Relaxed structures: P63/mmc WSe2(0001) on P3121 Se(10-10)

9 cells of WSe2(0001) on 4 of Se(10-10), with [2-1-10] along [2-42-3]; the film is strained by +1.7% and +0.6% in the plane and −0.2% along its normal. The learned potential PET-MAD placed the film on the substrate, for up to three pairs of terminations. DFT then relaxed up to 6 Å on each side of the interface, with the rest of the substrate held and the rest of the film rigid, and the same atoms of each slab alone.

The interface (144 Se and 36 W atoms), relaxed in r2SCAN+rVV10:
180
Lattice="8.6239 5.0312 0 -8.6239 5.0312 0 0 0 60.48" pbc="T T F"
Se -6.022 4.926 6.803
Se -1.71 4.926 6.803
Se 2.602 4.926 6.803
Se 6.913 4.926 6.803
Se 1.185 1.598 7.583
Se -3.128 6.629 7.583
Se 1.185 6.629 7.583
Se 5.496 6.629 7.583
Se -1.692 3.26 8.498
Se 2.619 3.26 8.498
Se -1.692 8.291 8.498
Se 2.619 8.291 8.498
Se -8.168 5.018 10.683
Se -3.856 5.018 10.683
Se 0.455 5.018 10.683
Se 4.768 5.018 10.683
Se -0.982 1.677 11.528
Se -5.294 6.708 11.528
Se -0.982 6.708 11.528
Se 3.33 6.708 11.528
Se -3.821 3.354 12.378
Se 0.491 3.354 12.378
Se 4.803 3.354 12.378
Se 0.491 8.385 12.378
Se -5.977 5.031 14.411
Se -1.665 5.031 14.411
Se 2.647 5.031 14.411
Se 6.959 5.031 14.411
Se 1.174 1.677 15.262
Se -3.138 6.708 15.262
Se 1.174 6.708 15.262
Se 5.486 6.708 15.262
Se -1.665 3.354 16.113
Se 2.647 3.354 16.113
Se -1.665 8.385 16.113
Se 2.647 8.385 16.113
Se -8.133 5.031 18.145
Se -3.821 5.031 18.145
Se 0.491 5.031 18.145
Se 4.803 5.031 18.145
Se -0.982 1.677 18.996
Se -5.294 6.708 18.996
Se -0.982 6.708 18.996
Se 3.33 6.708 18.996
Se -3.821 3.354 19.847
Se 0.491 3.354 19.847
Se 4.803 3.354 19.847
Se 0.491 8.385 19.847
Se -5.977 5.031 21.88
Se -1.665 5.031 21.88
Se 2.647 5.031 21.88
Se 6.959 5.031 21.88
Se 1.183 1.682 22.745
Se -3.14 6.717 22.716
Se 1.177 6.712 22.735
Se 5.497 6.712 22.75
Se -1.659 3.366 23.594
Se 2.647 3.37 23.595
Se -1.677 8.391 23.586
Se 2.646 8.39 23.587
Se -8.136 5.065 25.648
Se -3.818 5.093 25.583
Se 0.496 5.097 25.689
Se 4.803 5.076 25.707
Se -0.964 1.723 26.532
Se -5.307 6.735 26.495
Se -0.964 6.769 26.603
Se 3.378 6.785 26.606
Se -3.814 3.494 27.338
Se 0.489 3.411 27.352
Se 4.718 3.389 27.378
Se 0.467 8.48 27.389
Se -0.937 1.255 30.601
Se -3.81 2.918 30.626
Se 1.943 2.931 30.603
Se -6.683 4.608 30.599
Se -0.948 4.611 30.606
Se 4.817 4.623 30.62
Se -3.808 6.286 30.597
Se 1.934 6.284 30.595
Se -0.949 7.959 30.612
W 0.984 1.253 32.253
W -1.887 2.929 32.264
W 3.863 2.933 32.255
W -4.766 4.61 32.255
W 0.979 4.609 32.251
W 6.736 4.613 32.265
W -1.896 6.283 32.264
W 3.849 6.282 32.269
W 0.981 7.961 32.251
Se -0.929 1.255 33.915
Se -3.813 2.932 33.914
Se 1.938 2.932 33.903
Se -6.687 4.607 33.904
Se -0.936 4.608 33.914
Se 4.812 4.607 33.917
Se -3.816 6.285 33.911
Se 1.927 6.285 33.91
Se -0.935 7.962 33.912
Se 0.982 1.256 37.134
Se -1.893 2.933 37.134
Se 3.856 2.933 37.134
Se -4.768 4.61 37.134
Se 0.982 4.61 37.134
Se 6.731 4.61 37.134
Se -1.893 6.287 37.134
Se 3.856 6.287 37.134
Se 0.982 7.964 37.134
W -0.939 1.257 38.788
W -3.814 2.934 38.788
W 1.936 2.934 38.788
W -6.688 4.611 38.788
W -0.939 4.611 38.788
W 4.81 4.611 38.788
W -3.814 6.288 38.788
W 1.936 6.288 38.788
W -0.939 7.965 38.788
Se 0.981 1.257 40.442
Se -1.893 2.934 40.442
Se 3.856 2.934 40.442
Se -4.768 4.611 40.442
Se 0.981 4.611 40.442
Se 6.731 4.611 40.442
Se -1.893 6.288 40.442
Se 3.856 6.288 40.442
Se 0.981 7.965 40.442
Se -0.941 1.257 43.658
Se -3.816 2.934 43.658
Se 1.933 2.934 43.658
Se -6.691 4.611 43.658
Se -0.941 4.611 43.658
Se 4.808 4.611 43.658
Se -3.816 6.288 43.658
Se 1.933 6.288 43.658
Se -0.941 7.965 43.658
W 0.979 1.256 45.312
W -1.895 2.933 45.312
W 3.854 2.933 45.312
W -4.77 4.61 45.312
W 0.979 4.61 45.312
W 6.728 4.61 45.312
W -1.895 6.287 45.312
W 3.854 6.287 45.312
W 0.979 7.965 45.312
Se -0.941 1.256 46.966
Se -3.815 2.933 46.966
Se 1.934 2.933 46.966
Se -6.69 4.61 46.966
Se -0.941 4.61 46.966
Se 4.809 4.61 46.966
Se -3.815 6.287 46.966
Se 1.934 6.287 46.966
Se -0.941 7.964 46.966
Se 0.999 1.256 50.291
Se -1.876 2.933 50.291
Se 3.874 2.933 50.291
Se -4.75 4.611 50.291
Se 0.999 4.611 50.291
Se 6.748 4.611 50.291
Se -1.876 6.288 50.291
Se 3.874 6.288 50.291
Se 0.999 7.965 50.291
W -0.922 1.258 51.938
W -3.797 2.935 51.938
W 1.952 2.935 51.938
W -6.672 4.612 51.938
W -0.923 4.612 51.938
W 4.827 4.612 51.938
W -3.797 6.289 51.938
W 1.952 6.289 51.938
W -0.922 7.966 51.938
Se 1 1.258 53.589
Se -1.874 2.935 53.589
Se 3.875 2.935 53.589
Se -4.749 4.612 53.589
Se 1 4.612 53.589
Se 6.75 4.612 53.589
Se -1.874 6.289 53.589
Se 3.875 6.289 53.589
Se 1 7.966 53.589

The strained slab of P63/mmc WSe2(0001) alone (72 Se and 36 W atoms), relaxed in r2SCAN+rVV10:
108
Lattice="8.6239 5.0312 0 -8.6239 5.0312 0 0 0 38.4" pbc="T T F"
Se -0.926 1.25 7.685
Se -3.801 2.927 7.685
Se 1.949 2.927 7.685
Se -6.675 4.604 7.685
Se -0.926 4.604 7.685
Se 4.823 4.604 7.685
Se -3.801 6.281 7.685
Se 1.949 6.282 7.685
Se -0.926 7.958 7.685
W 0.995 1.25 9.336
W -1.88 2.927 9.336
W 3.869 2.927 9.336
W -4.755 4.604 9.336
W 0.995 4.604 9.336
W 6.744 4.604 9.336
W -1.88 6.281 9.336
W 3.869 6.281 9.336
W 0.995 7.958 9.336
Se -0.926 1.25 10.989
Se -3.8 2.927 10.989
Se 1.949 2.927 10.989
Se -6.675 4.604 10.989
Se -0.926 4.604 10.989
Se 4.824 4.604 10.989
Se -3.8 6.281 10.989
Se 1.949 6.281 10.989
Se -0.926 7.958 10.989
Se 1.009 1.243 14.283
Se -1.866 2.92 14.283
Se 3.884 2.92 14.283
Se -4.74 4.597 14.283
Se 1.009 4.598 14.283
Se 6.758 4.598 14.283
Se -1.866 6.275 14.283
Se 3.884 6.275 14.283
Se 1.009 7.952 14.283
W -0.911 1.244 15.937
W -3.786 2.921 15.937
W 1.963 2.921 15.937
W -6.661 4.598 15.937
W -0.911 4.598 15.937
W 4.838 4.598 15.937
W -3.786 6.275 15.937
W 1.963 6.275 15.937
W -0.911 7.952 15.937
Se 1.009 1.244 17.591
Se -1.866 2.921 17.591
Se 3.883 2.921 17.591
Se -4.741 4.598 17.591
Se 1.009 4.598 17.591
Se 6.758 4.598 17.591
Se -1.866 6.275 17.591
Se 3.883 6.275 17.591
Se 1.009 7.952 17.591
Se -0.914 1.244 20.807
Se -3.788 2.921 20.807
Se 1.961 2.921 20.807
Se -6.663 4.598 20.807
Se -0.914 4.598 20.807
Se 4.835 4.598 20.807
Se -3.788 6.275 20.807
Se 1.961 6.275 20.807
Se -0.914 7.952 20.807
W 1.007 1.244 22.461
W -1.868 2.921 22.461
W 3.881 2.921 22.461
W -4.743 4.598 22.461
W 1.007 4.598 22.461
W 6.756 4.598 22.461
W -1.868 6.275 22.461
W 3.881 6.275 22.461
W 1.007 7.952 22.461
Se -0.913 1.243 24.115
Se -3.788 2.92 24.115
Se 1.961 2.92 24.115
Se -6.662 4.597 24.115
Se -0.913 4.597 24.115
Se 4.836 4.597 24.115
Se -3.788 6.274 24.115
Se 1.962 6.274 24.115
Se -0.913 7.951 24.115
Se 1.026 1.244 27.439
Se -1.848 2.921 27.439
Se 3.901 2.921 27.439
Se -4.723 4.598 27.439
Se 1.026 4.598 27.439
Se 6.776 4.598 27.439
Se -1.848 6.275 27.439
Se 3.901 6.275 27.439
Se 1.026 7.952 27.439
W -0.895 1.245 29.087
W -3.77 2.922 29.087
W 1.98 2.922 29.087
W -6.644 4.599 29.087
W -0.895 4.599 29.087
W 4.854 4.599 29.087
W -3.77 6.276 29.087
W 1.98 6.276 29.087
W -0.895 7.953 29.087
Se 1.028 1.245 30.738
Se -1.847 2.922 30.738
Se 3.902 2.922 30.738
Se -4.721 4.599 30.738
Se 1.028 4.599 30.738
Se 6.777 4.599 30.738
Se -1.847 6.276 30.738
Se 3.903 6.276 30.738
Se 1.028 7.953 30.738
